Relaxed structures from a DFT study of Mo(CH3NCH2)(N(CH3)2)3 adsorbed on Si-terminated hexagonal MoSi2(10-11)

They can include metastable forms and reference structures, such as a clean host or a free molecule. Learned potentials proposed many of the starting structures, and made any amorphous part.

A slab (C8H23Mo31N4Si70), relaxed in rev-vdW-DF2 with the first 45 atoms held:
136
Lattice="13.8718 0 0 -5.2924 12.8226 0 0 0 25" pbc="T T F"
Si 7.802 1.327 6.018
Si 2.546 1.763 6
Si 3.97 3.891 6.018
Si -1.287 4.328 6
Si 0.137 6.456 6.018
Si 8.752 6.892 6
Si -3.696 9.02 6.018
Si 4.919 9.457 6
Si 6.343 11.585 6.018
Si 1.086 12.021 6
Si 11.927 1.24 6.596
Si 8.094 3.804 6.596
Si 4.261 6.369 6.596
Si 0.429 8.933 6.596
Si -3.404 11.498 6.596
Si 5.538 2.025 7.139
Mo 0.258 2.458 7.148
Si 1.705 4.59 7.139
Mo 10.297 5.023 7.148
Si -2.128 7.154 7.139
Mo 6.464 7.587 7.148
Si 7.911 9.719 7.139
Mo 2.631 10.152 7.148
Si 4.079 12.283 7.139
Mo -1.202 12.716 7.148
Mo 9.633 1.958 7.717
Mo 5.8 4.523 7.717
Mo 1.968 7.087 7.717
Mo -1.865 9.652 7.717
Mo 8.174 12.216 7.717
Mo 7.054 0.176 8.287
Si 1.803 0.589 8.296
Mo 3.221 2.74 8.287
Si 11.842 3.153 8.296
Mo -0.612 5.305 8.287
Si 8.009 5.718 8.296
Mo 9.427 7.869 8.287
Si 4.176 8.282 8.296
Mo 5.594 10.434 8.287
Si 0.343 10.847 8.296
Si 11.172 0.112 8.839
Si 7.34 2.676 8.839
Si 3.507 5.241 8.839
Si -0.326 7.805 8.839
Si -4.159 10.37 8.839
Si 4.679 0.866 9.426
Si 13.303 1.33 9.374
Si 0.868 3.437 9.424
Si 9.476 3.881 9.41
Si 10.893 6.017 9.407
Si 5.651 6.449 9.386
Si 7.057 8.57 9.423
Si 1.808 9.013 9.378
Si 3.214 11.128 9.42
Si -2.021 11.581 9.37
Si -2.688 8.49 10.044
Si 7.349 11.03 10.049
Si 8.801 0.773 10.08
Si 4.968 3.332 10.059
Si 1.138 5.904 10.093
Si -1.415 4.141 10.521
Si 8.613 6.688 10.539
Mo 3.347 7.088 10.476
Mo -0.487 9.644 10.484
Mo -4.315 12.209 10.477
Si 2.389 1.553 10.582
Mo 11.014 1.972 10.597
Mo 7.196 4.51 10.573
Si 4.784 9.222 10.595
Si 0.945 11.792 10.587
Mo 6.512 1.437 11.133
Mo -1.134 6.618 11.144
Mo 8.922 9.197 11.146
Mo 5.067 11.698 11.125
Mo 2.707 4.055 11.189
Mo 0.084 2.227 11.599
Mo 10.136 4.833 11.627
Mo 6.33 7.367 11.63
Mo 2.448 9.899 11.608
Mo -1.399 12.46 11.606
Si 12.61 0.088 11.751
Si 4.906 5.293 11.752
Si 1.065 7.823 11.847
Si -2.764 10.383 11.826
Si 8.741 2.67 11.959
Si 4.192 2.081 12.212
Si 10.441 7.314 12.166
Si 6.599 9.847 12.212
Si 0.309 4.666 12.252
Si 2.761 12.357 12.255
Si 6.296 3.409 12.724
Si 1.664 0.387 12.827
Si 10.214 0.78 12.772
Si 11.752 3.242 12.813
Si 2.58 6.131 12.829
Si 4.054 8.067 12.838
Si -1.241 8.669 12.845
Si 0.207 10.639 12.828
Si 8.803 11.244 12.84
Si 8.21 6.081 13.023
Mo 8.359 3.872 14.171
H 12.196 0.544 14.321
C 11.227 1.09 14.378
N 11.416 2.532 14.412
N 6.205 3.685 14.539
H 5.544 5.697 14.471
H 10.751 5.716 14.604
N 8.691 6.148 14.81
H 6.363 1.58 14.871
H 4.742 2.268 15.136
H 4.336 4.533 15.072
C 5.408 4.799 15.083
C 10.087 6.312 15.245
H 6.814 7.081 15.166
H 10.394 7.374 15.179
H 10.713 0.713 15.274
H 8.675 1.306 15.328
C 5.823 2.452 15.265
H -1.539 4.118 15.454
C 12.137 3.042 15.573
C 7.816 7.027 15.607
H 8.235 8.05 15.596
H -0.762 2.529 15.705
N 8.691 3.297 16.047
H 5.717 5 16.123
C 8.727 1.863 16.277
H 6.036 2.573 16.338
H 10.211 5.983 16.29
H 11.539 2.903 16.49
H 7.733 6.705 16.658
H 9.655 1.569 16.803
H 7.88 1.532 16.909
H 8.555 5.076 17.172
C 8.57 3.993 17.31
H 7.643 3.7 17.848
H 9.417 3.743 17.98

A slab (C8H23Mo31N4Si70), relaxed in rev-vdW-DF2 with the first 45 atoms held:
136
Lattice="13.8718 0 0 -5.2924 12.8226 0 0 0 25" pbc="T T F"
Si 7.802 1.327 6.018
Si 2.546 1.763 6
Si 3.97 3.891 6.018
Si -1.287 4.328 6
Si 0.137 6.456 6.018
Si 8.752 6.892 6
Si -3.696 9.02 6.018
Si 4.919 9.457 6
Si 6.343 11.585 6.018
Si 1.086 12.021 6
Si 11.927 1.24 6.596
Si 8.094 3.804 6.596
Si 4.261 6.369 6.596
Si 0.429 8.933 6.596
Si -3.404 11.498 6.596
Si 5.538 2.025 7.139
Mo 0.258 2.458 7.148
Si 1.705 4.59 7.139
Mo 10.297 5.023 7.148
Si -2.128 7.154 7.139
Mo 6.464 7.587 7.148
Si 7.911 9.719 7.139
Mo 2.631 10.152 7.148
Si 4.079 12.283 7.139
Mo -1.202 12.716 7.148
Mo 9.633 1.958 7.717
Mo 5.8 4.523 7.717
Mo 1.968 7.087 7.717
Mo -1.865 9.652 7.717
Mo 8.174 12.216 7.717
Mo 7.054 0.176 8.287
Si 1.803 0.589 8.296
Mo 3.221 2.74 8.287
Si 11.842 3.153 8.296
Mo -0.612 5.305 8.287
Si 8.009 5.718 8.296
Mo 9.427 7.869 8.287
Si 4.176 8.282 8.296
Mo 5.594 10.434 8.287
Si 0.343 10.847 8.296
Si 11.172 0.112 8.839
Si 7.34 2.676 8.839
Si 3.507 5.241 8.839
Si -0.326 7.805 8.839
Si -4.159 10.37 8.839
Si 4.688 0.862 9.421
Si 13.31 1.322 9.373
Si 0.879 3.431 9.419
Si 9.48 3.896 9.391
Si 10.911 6.019 9.413
Si 5.641 6.463 9.367
Si 7.048 8.589 9.42
Si 1.805 9.014 9.379
Si 3.213 11.13 9.421
Si -2.022 11.577 9.372
Si 8.806 0.779 10.065
Si 4.981 3.337 10.062
Si 1.143 5.907 10.085
Si -2.701 8.489 10.072
Si 7.346 11.045 10.066
Si -1.394 4.138 10.508
Si 8.635 6.722 10.502
Mo 3.347 7.09 10.478
Mo -0.494 9.641 10.479
Mo -4.313 12.21 10.484
Si 2.403 1.55 10.569
Mo 11.027 1.967 10.583
Mo 7.184 4.521 10.574
Si 4.771 9.247 10.582
Si 0.939 11.803 10.587
Mo 5.069 11.718 11.146
Mo 6.544 1.465 11.165
Mo 2.742 4.05 11.21
Mo -1.126 6.615 11.158
Mo 8.903 9.19 11.176
Mo 0.108 2.224 11.584
Mo 10.158 4.808 11.63
Mo 6.287 7.38 11.612
Mo 2.439 9.91 11.612
Mo -1.385 12.457 11.605
Si 4.885 5.323 11.741
Si 12.622 0.089 11.798
Si 8.751 2.744 11.84
Si 1.067 7.823 11.838
Si -2.768 10.387 11.837
Si 4.192 2.076 12.175
Si 10.437 7.303 12.226
Si 6.579 9.841 12.222
Si 2.761 12.341 12.233
Si 0.319 4.659 12.253
Si 10.13 0.863 12.689
Si 8.066 5.851 12.715
Si 1.689 0.382 12.821
Si 11.849 3.187 12.782
Si 6.528 3.335 12.814
Si 2.586 6.141 12.84
Si 4.039 8.096 12.827
Si -1.259 8.669 12.845
Si 0.192 10.603 12.804
Si 8.801 11.265 12.863
H 6.244 0.045 14.256
N 10.509 1.312 14.401
Mo 8.405 2.373 14.384
C 11.668 2.238 14.471
H 12.596 1.646 14.572
N 6.209 3.454 14.602
H 10.507 4.739 14.583
H 5.056 1.66 14.671
H 5.224 5.335 14.761
H 6.991 5.401 14.998
H 6.359 12.441 14.97
H 4.158 3.147 15.07
C 5.128 2.629 15.174
C 6.091 4.805 15.193
H 4.594 12.258 15.188
C 1.414 12.712 15.238
C 10.727 0.135 15.278
H 1.854 11.695 15.252
H 11.588 2.893 15.351
N 7.73 0.884 15.508
C 10.01 4.779 15.559
N 8.957 3.777 15.666
H 9.574 5.793 15.662
H 0.619 12.735 16.01
H 5.324 2.46 16.247
H 10.836 0.458 16.323
H 5.939 4.721 16.278
H 10.761 4.661 16.366
C 8.197 0.71 16.881
C 8.355 3.877 16.992
H 9.047 1.36 17.11
H 7.468 3.241 17.084
H 3.202 12.484 17.067
H 8.068 4.92 17.215
H 7.379 0.942 17.591
H 9.084 3.571 17.768

A slab (C8H23Mo31N4Si70), relaxed in rev-vdW-DF2 with the first 45 atoms held:
136
Lattice="13.8718 0 0 -5.2924 12.8226 0 0 0 25" pbc="T T F"
Si 7.802 1.327 6.018
Si 2.546 1.763 6
Si 3.97 3.891 6.018
Si -1.287 4.328 6
Si 0.137 6.456 6.018
Si 8.752 6.892 6
Si -3.696 9.02 6.018
Si 4.919 9.457 6
Si 6.343 11.585 6.018
Si 1.086 12.021 6
Si 11.927 1.24 6.596
Si 8.094 3.804 6.596
Si 4.261 6.369 6.596
Si 0.429 8.933 6.596
Si -3.404 11.498 6.596
Si 5.538 2.025 7.139
Mo 0.258 2.458 7.148
Si 1.705 4.59 7.139
Mo 10.297 5.023 7.148
Si -2.128 7.154 7.139
Mo 6.464 7.587 7.148
Si 7.911 9.719 7.139
Mo 2.631 10.152 7.148
Si 4.079 12.283 7.139
Mo -1.202 12.716 7.148
Mo 9.633 1.958 7.717
Mo 5.8 4.523 7.717
Mo 1.968 7.087 7.717
Mo -1.865 9.652 7.717
Mo 8.174 12.216 7.717
Mo 7.054 0.176 8.287
Si 1.803 0.589 8.296
Mo 3.221 2.74 8.287
Si 11.842 3.153 8.296
Mo -0.612 5.305 8.287
Si 8.009 5.718 8.296
Mo 9.427 7.869 8.287
Si 4.176 8.282 8.296
Mo 5.594 10.434 8.287
Si 0.343 10.847 8.296
Si 11.172 0.112 8.839
Si 7.34 2.676 8.839
Si 3.507 5.241 8.839
Si -0.326 7.805 8.839
Si -4.159 10.37 8.839
Si 4.67 0.869 9.419
Si 13.308 1.323 9.374
Si 0.842 3.438 9.418
Si 9.487 3.88 9.385
Si 10.921 5.993 9.422
Si 5.644 6.46 9.373
Si 7.061 8.596 9.404
Si 1.81 9.027 9.377
Si 3.228 11.141 9.43
Si -2.028 11.577 9.375
Si 4.982 3.333 10.044
Si 8.807 0.785 10.075
Si 1.145 5.902 10.077
Si -2.69 8.476 10.074
Si 7.336 11.05 10.076
Mo 11.017 1.959 10.486
Si 8.636 6.704 10.486
Mo 3.346 7.095 10.504
Mo -0.488 9.654 10.484
Mo -4.327 12.209 10.484
Si 2.395 1.543 10.572
Si -1.423 4.125 10.601
Mo 7.221 4.515 10.605
Si 4.777 9.259 10.583
Si 0.939 11.806 10.587
Mo 6.522 1.462 11.146
Mo 2.69 4.027 11.126
Mo 8.905 9.171 11.149
Mo -1.092 6.625 11.214
Mo 5.078 11.755 11.186
Mo 0.073 2.215 11.606
Mo 10.118 4.792 11.613
Mo 6.295 7.36 11.603
Mo 2.455 9.901 11.635
Mo -1.393 12.468 11.604
Si 12.57 0.138 11.817
Si 8.759 2.657 11.832
Si 4.975 5.194 11.812
Si 1.053 7.867 11.775
Si -2.775 10.388 11.844
Si 4.187 2.101 12.197
Si 0.417 4.671 12.215
Si 10.406 7.238 12.212
Si 6.59 9.851 12.216
Si 2.736 12.38 12.224
Si 1.665 0.389 12.825
Si 11.727 2.954 12.831
Si 6.247 3.376 12.847
Si 2.914 5.867 12.842
Si 8.002 5.913 12.763
Si 4.117 8.116 12.81
Si -1.252 8.711 12.847
Si 0.212 10.664 12.834
Si 8.794 11.238 12.848
Si 10.271 1.019 12.863
Mo 5.227 6.042 14.331
H 7.556 8.245 14.504
H 2.991 3.569 14.625
N 7.757 6.118 14.56
N 2.878 5.695 14.653
H 9.24 7.662 14.67
C 6.15 3.196 14.762
H 5.518 2.284 14.871
H 1.352 4.228 14.862
H 8.564 4.166 14.891
H 2.319 7.726 14.95
C 8.189 7.481 14.969
C 2.418 4.367 15.115
H 4.059 9.025 15.071
H 7.097 2.949 15.279
N 5.461 4.335 15.344
H 1.049 6.533 15.329
C 8.529 5.148 15.374
C 2.133 6.738 15.387
H 9.573 5.495 15.468
N 5.246 7.411 15.794
C 4.618 8.715 15.961
H 8.136 7.567 16.061
H 2.525 4.293 16.205
H 5.398 9.479 16.154
H 8.1 5.048 16.384
H 2.439 6.744 16.446
H 4.445 3.105 16.746
C 5.037 4.039 16.704
H 3.933 8.725 16.832
H 6.519 6.189 16.987
H 4.438 4.856 17.124
C 5.912 7.096 17.058
H 5.919 3.888 17.357
H 6.555 7.932 17.389
H 5.157 6.949 17.856

A slab (C8H23Mo31N4Si70, net moment 0.7 μB), relaxed in rev-vdW-DF2 with the first 45 atoms held:
136
Lattice="13.8718 0 0 -5.2924 12.8226 0 0 0 25" pbc="T T F"
Si 7.802 1.327 6.018
Si 2.546 1.763 6
Si 3.97 3.891 6.018
Si -1.287 4.328 6
Si 0.137 6.456 6.018
Si 8.752 6.892 6
Si -3.696 9.02 6.018
Si 4.919 9.457 6
Si 6.343 11.585 6.018
Si 1.086 12.021 6
Si 11.927 1.24 6.596
Si 8.094 3.804 6.596
Si 4.261 6.369 6.596
Si 0.429 8.933 6.596
Si -3.404 11.498 6.596
Si 5.538 2.025 7.139
Mo 0.258 2.458 7.148
Si 1.705 4.59 7.139
Mo 10.297 5.023 7.148
Si -2.128 7.154 7.139
Mo 6.464 7.587 7.148
Si 7.911 9.719 7.139
Mo 2.631 10.152 7.148
Si 4.079 12.283 7.139
Mo -1.202 12.716 7.148
Mo 9.633 1.958 7.717
Mo 5.8 4.523 7.717
Mo 1.968 7.087 7.717
Mo -1.865 9.652 7.717
Mo 8.174 12.216 7.717
Mo 7.054 0.176 8.287
Si 1.803 0.589 8.296
Mo 3.221 2.74 8.287
Si 11.842 3.153 8.296
Mo -0.612 5.305 8.287
Si 8.009 5.718 8.296
Mo 9.427 7.869 8.287
Si 4.176 8.282 8.296
Mo 5.594 10.434 8.287
Si 0.343 10.847 8.296
Si 11.172 0.112 8.839
Si 7.34 2.676 8.839
Si 3.507 5.241 8.839
Si -0.326 7.805 8.839
Si -4.159 10.37 8.839
Si 4.683 0.867 9.423
Si 13.309 1.334 9.367
Si 0.854 3.445 9.425
Si 9.464 3.898 9.371
Si 10.927 6 9.415
Si 5.637 6.451 9.377
Si 7.038 8.582 9.42
Si 1.808 9.018 9.383
Si 3.209 11.137 9.431
Si -2.023 11.577 9.379
Si 7.342 11.037 10.047
Si 8.825 0.782 10.107
Si 4.973 3.348 10.06
Si 1.126 5.904 10.096
Si -2.698 8.487 10.077
Mo 11.026 2.027 10.463
Si 8.662 6.71 10.463
Mo 3.338 7.085 10.483
Mo -0.492 9.649 10.474
Mo -4.324 12.211 10.486
Si 2.404 1.542 10.575
Si -1.414 4.119 10.619
Mo 7.209 4.503 10.596
Si 4.758 9.254 10.585
Si 0.965 11.806 10.605
Mo 6.524 1.465 11.127
Mo 5.082 11.731 11.129
Mo 2.698 4.04 11.172
Mo -1.14 6.612 11.18
Mo 8.903 9.188 11.165
Mo 0.076 2.202 11.617
Mo 10.117 4.813 11.582
Mo 6.279 7.372 11.6
Mo 2.428 9.92 11.618
Mo -1.387 12.464 11.606
Si 12.588 0.064 11.808
Si 1.064 7.829 11.828
Si 8.803 2.616 11.888
Si 4.9 5.276 11.861
Si -2.778 10.398 11.866
Si 4.197 2.093 12.207
Si 0.378 4.673 12.25
Si 10.436 7.295 12.218
Si 6.576 9.846 12.205
Si 2.759 12.443 12.332
Si 6.313 3.383 12.729
Si 8.061 5.947 12.655
Si 1.687 0.363 12.83
Si 2.578 6.12 12.84
Si 4.035 8.082 12.825
Si 0.202 10.62 12.784
Si 11.753 2.36 12.902
Si -1.26 8.701 12.851
Si 8.782 11.244 12.867
Si 10.313 0.484 13.082
H 10.523 4.494 13.794
C 10.847 3.502 14.234
Mo 8.338 1.528 14.33
N 6.662 3.253 14.53
H 3.518 11.069 14.523
H 0.269 12.796 14.466
H 4.977 1.949 14.763
H 5.234 10.694 14.815
N 4.777 12.768 14.821
N 9.706 2.889 14.896
H 8.084 4.805 14.859
H 11.62 3.8 14.969
H 6.369 5.302 15.053
C 4.404 11.366 15.096
C 7.098 4.49 15.221
C 5.435 2.816 15.251
H 4.695 3.636 15.264
H 11.575 1.303 15.471
H 0.838 11.486 15.529
C 0.704 12.584 15.451
N 7.263 0.438 15.634
H 6.718 12.408 15.592
C 11.184 0.309 15.715
H 5.263 0.052 16.231
H 4.2 11.23 16.169
H 5.699 2.547 16.285
C 9.675 3.228 16.321
H 7.162 4.302 16.304
H 9.669 4.323 16.472
H 10.865 0.291 16.771
H 8.776 2.816 16.805
H 10.559 2.825 16.846
C 7.759 0.191 16.977
H 8.789 0.546 17.104
H 2.428 11.937 17.237
H 7.127 0.721 17.718
